Relaxed structures: P41212 TeO2(110) on Pnma YF3(101)

1 cell of TeO2(110) on 1 of YF3(101), with [1-10] along [010]; the film is strained by +1.4% and +1.2% in the plane and +0.0% along its normal. The learned potential PET-MAD placed the film on the substrate, for up to three pairs of terminations. DFT then relaxed up to 6 Å on each side of the interface, with the rest of the substrate held and the rest of the film rigid, and the same atoms of each slab alone.

The strained slab of P41212 TeO2(110) alone (48 O and 24 Te atoms), relaxed in r2SCAN+rVV10:
72
Lattice="6.835 0 0 0 7.7075 0 0 0 34.56" pbc="T T F"
O 4.752 1.927 6.524
Te 6.209 2.625 7.288
Te 3.578 4.836 7.371
O 5.466 4.411 7.638
O 3.591 6.362 8.407
O 2.696 3.625 8.45
O 6.002 2.294 9.165
O 0.065 7.189 9.202
O 1.72 1.544 10.01
O 4.46 0.521 10.265
Te 6.55 0.814 10.372
Te 2.894 2.899 10.539
Te 3.292 6.789 10.496
Te 6.52 4.849 10.699
O 4.465 5.363 10.891
O 1.729 4.329 10.971
O 6.053 3.445 11.88
O 0.095 6.275 11.873
O 2.65 2.365 12.535
O 3.406 7.215 12.572
O 0.981 0.491 13.518
O 5.107 1.428 13.535
Te 3.042 0.954 13.734
Te 6.257 2.89 13.916
Te 6.664 6.737 13.906
Te 3.045 4.807 14.091
O 5.105 4.35 14.301
O 0.98 5.274 14.278
O 2.649 3.35 15.238
O 3.433 6.277 15.225
O 6.074 2.419 15.971
O 0.02 7.209 15.958
O 4.398 0.491 16.895
O 1.69 1.428 16.912
Te 6.459 0.954 17.111
Te 2.839 2.89 17.293
Te 3.247 6.737 17.283
Te 6.463 4.807 17.468
O 1.687 4.35 17.678
O 4.397 5.274 17.655
O 6.067 3.35 18.615
O 0.015 6.277 18.602
O 2.657 2.419 19.348
O 3.437 7.209 19.335
O 0.981 0.491 20.272
O 5.107 1.428 20.289
Te 3.042 0.954 20.488
Te 6.257 2.89 20.67
Te 6.664 6.737 20.66
Te 3.045 4.807 20.845
O 0.98 5.274 21.032
O 5.105 4.35 21.055
O 2.684 3.354 22.007
O 3.431 6.23 22.033
O 5.994 2.428 22.705
O 0.035 7.295 22.696
O 4.354 0.481 23.58
O 1.617 1.504 23.681
Te 6.398 0.996 23.888
Te 2.795 2.932 24.099
Te 3.186 6.76 24.051
Te 6.363 4.67 24.206
O 1.624 4.379 24.325
O 4.357 5.384 24.557
O 6.004 3.322 25.375
O 0.067 6.161 25.413
O 3.425 7.48 26.105
O 2.478 2.502 26.182
O 0.655 0.521 26.999
Te 2.545 0.968 27.227
Te 6.795 6.397 27.327
O 1.484 5.698 27.984

The interface (72 F, 48 O, 24 Te and 24 Y atoms), relaxed in r2SCAN+rVV10:
168
Lattice="6.835 0 0 0 7.7075 0 0 0 57.6" pbc="T T F"
F 1.708 5.775 6.709
F 1.711 2.042 7.249
F 3.787 0.319 7.473
F 6.468 0.318 7.472
Y 1.709 4.046 8.046
Y 1.708 7.634 8.143
F 3.89 3.416 8.264
F 6.363 3.417 8.264
Y 5.126 1.412 8.818
F 0.333 5.754 8.827
F 3.086 5.755 8.826
Y 5.126 4.994 9.441
F 0.44 1.247 9.659
F 2.978 1.247 9.661
F 5.129 7.212 10.051
F 1.71 3.67 10.235
F 5.128 2.976 10.606
F 1.708 7.031 10.934
F 3.86 5.313 11.272
F 6.392 5.312 11.273
Y 1.708 1.484 11.534
Y 1.708 5.082 12.048
F 3.862 0.91 12.083
F 6.391 0.91 12.082
F 0.431 3.228 12.448
F 2.986 3.228 12.448
Y 5.126 6.762 12.519
Y 5.126 2.603 12.968
F 0.431 6.507 13.292
F 2.986 6.507 13.292
F 5.126 4.795 13.687
F 1.709 1.163 13.838
F 5.126 0.525 14.297
F 1.709 4.601 14.448
F 3.849 2.889 14.843
F 6.404 2.889 14.843
Y 1.709 6.794 15.166
Y 1.709 2.634 15.615
F 3.849 6.168 15.687
F 6.404 6.168 15.687
F 0.431 0.785 16.034
F 2.986 0.785 16.034
Y 5.126 4.319 16.106
Y 5.126 0.159 16.555
F 0.431 4.064 16.878
F 2.986 4.064 16.878
F 5.126 2.352 17.273
F 1.709 6.427 17.424
F 5.126 5.79 17.883
F 1.709 2.158 18.034
F 3.849 0.446 18.429
F 6.404 0.446 18.429
Y 1.709 4.35 18.753
Y 1.709 0.191 19.202
F 3.849 3.725 19.273
F 6.404 3.725 19.273
F 0.431 6.049 19.621
F 2.986 6.049 19.621
Y 5.126 1.875 19.692
Y 5.126 5.423 20.141
F 0.431 1.62 20.465
F 2.986 1.62 20.465
F 5.126 7.616 20.859
F 1.709 3.984 21.011
F 5.126 3.346 21.47
F 1.709 7.422 21.621
F 3.849 5.71 22.015
F 6.404 5.71 22.015
Y 1.709 1.907 22.339
Y 1.706 5.443 22.786
F 3.844 1.318 22.894
F 6.416 1.309 22.892
F 0.449 3.605 23.247
F 2.968 3.607 23.249
Y 5.122 7.147 23.227
Y 5.128 3.058 23.819
F 2.966 6.901 24.029
F 0.424 6.879 24.069
F 5.125 5.204 24.293
F 1.707 1.512 24.687
F 5.141 0.809 25.047
F 1.716 4.975 25.255
F 3.878 3.264 25.713
F 6.408 3.307 25.717
Y 1.719 7.169 25.865
Y 1.717 3.054 26.42
F 3.752 6.4 26.485
F 6.576 6.326 26.644
F 0.465 1.047 26.993
F 2.932 1.062 27.001
Y 5.118 0.386 27.195
Y 5.171 4.499 27.483
F 2.957 4.247 27.834
F 5.112 2.324 28.005
F 0.438 3.952 28.019
F 5.016 6.567 28.663
O 4.875 4.198 29.75
O 2.514 2.912 30.384
Te 3.269 4.715 30.415
Te 0.642 2.374 30.527
O 0.957 0.901 31.6
O 0.202 3.745 31.685
O 3.698 4.542 32.278
O 4.433 7.395 32.324
O 1.909 6.438 33.144
O 6.045 5.491 33.464
Te 4.028 6.088 33.508
Te 0.762 0.134 33.625
Te 0.378 4.051 33.778
Te 3.996 2.017 33.852
O 1.987 1.495 34.127
O 6.066 2.58 34.053
O 4.476 0.607 35.029
O 3.583 3.433 35.039
O 0.96 7.259 35.657
O 0.162 4.409 35.82
O 2.637 5.43 36.708
O 5.345 6.366 36.692
Te 0.571 5.903 36.907
Te 4.193 0.12 37.079
Te 3.786 3.968 37.089
Te 0.574 2.051 37.264
O 5.344 1.584 37.452
O 2.634 2.508 37.475
O 0.962 0.58 38.398
O 0.179 3.508 38.411
O 3.604 4.439 39.144
O 4.384 7.356 39.131
O 6.054 5.43 40.085
O 1.928 6.366 40.069
Te 3.989 5.903 40.284
Te 0.776 0.12 40.456
Te 0.369 3.968 40.466
Te 3.992 2.051 40.642
O 1.926 1.584 40.829
O 6.051 2.508 40.852
O 4.38 0.58 41.775
O 3.596 3.508 41.788
O 0.186 4.439 42.521
O 0.967 7.356 42.508
O 5.345 6.366 43.446
O 2.637 5.43 43.462
Te 0.571 5.903 43.661
Te 4.193 0.12 43.833
Te 3.786 3.968 43.843
Te 0.574 2.051 44.019
O 5.344 1.584 44.206
O 2.634 2.508 44.229
O 0.968 0.556 45.114
O 0.179 3.413 45.267
O 3.471 4.45 45.897
O 4.359 7.288 45.87
O 5.986 5.364 46.753
O 1.891 6.476 46.995
Te 3.981 5.863 47.074
Te 0.732 0.251 47.194
Te 0.404 4.033 47.3
O 1.937 1.675 47.448
Te 3.976 2.234 47.42
O 6.074 2.649 47.81
O 4.354 0.604 48.608
O 3.521 3.539 48.59
O 0.738 0.162 49.321
O 0.288 4.946 49.292
O 2.819 6.364 50.155
Te 3.934 0.16 50.421
Te 0.681 6.355 50.422
O 5.44 6.85 50.827

The strained slab of P41212 TeO2(110) alone (48 O and 24 Te atoms), relaxed in r2SCAN+rVV10:
72
Lattice="6.835 0 0 0 7.7075 0 0 0 34.56" pbc="T T F"
O 2.53 3.004 6.97
Te 0.469 2.515 7.334
Te 4.035 4.025 7.327
O 5.159 2.543 7.533
O 0.814 1.089 8.444
O 0.394 4.009 8.44
O 3.669 4.468 9.141
O 4.449 7.376 9.11
O 1.909 6.523 9.932
O 6.04 5.546 10.295
Te 4.012 6.112 10.313
Te 0.745 0.19 10.454
Te 0.403 4.121 10.561
Te 3.993 2.039 10.673
O 6.08 2.643 10.745
O 1.983 1.531 10.965
O 4.497 0.621 11.834
O 3.609 3.451 11.866
O 0.956 7.281 12.475
O 0.16 4.436 12.623
O 2.635 5.445 13.524
O 5.343 6.382 13.507
Te 0.569 5.919 13.723
Te 4.192 0.136 13.895
Te 3.784 3.983 13.905
Te 0.573 2.066 14.08
O 5.342 1.599 14.267
O 2.632 2.523 14.29
O 0.961 0.596 15.214
O 0.177 3.523 15.227
O 4.382 7.371 15.947
O 3.602 4.455 15.96
O 6.052 5.445 16.901
O 1.926 6.382 16.884
Te 3.987 5.919 17.1
Te 0.774 0.136 17.271
Te 0.367 3.983 17.282
Te 3.99 2.066 17.457
O 1.925 1.599 17.644
O 6.05 2.523 17.667
O 4.378 0.596 18.591
O 3.594 3.523 18.604
O 0.184 4.455 19.337
O 0.965 7.371 19.324
O 2.635 5.445 20.278
O 5.343 6.382 20.261
Te 0.569 5.919 20.477
Te 4.192 0.136 20.649
Te 3.784 3.983 20.659
Te 0.573 2.066 20.834
O 5.342 1.599 21.021
O 2.632 2.523 21.044
O 0.966 0.572 21.929
O 0.177 3.428 22.082
O 3.469 4.465 22.712
O 4.357 7.304 22.686
O 5.984 5.379 23.569
O 1.889 6.492 23.81
Te 3.98 5.878 23.889
Te 0.731 0.267 24.009
Te 0.402 4.048 24.116
Te 3.974 2.249 24.235
O 1.935 1.691 24.264
O 6.072 2.664 24.626
O 4.352 0.619 25.423
O 3.519 3.555 25.406
O 0.736 0.177 26.137
O 0.286 4.961 26.108
O 2.817 6.38 26.97
Te 3.932 0.175 27.237
Te 0.679 6.371 27.237
O 5.439 6.865 27.642
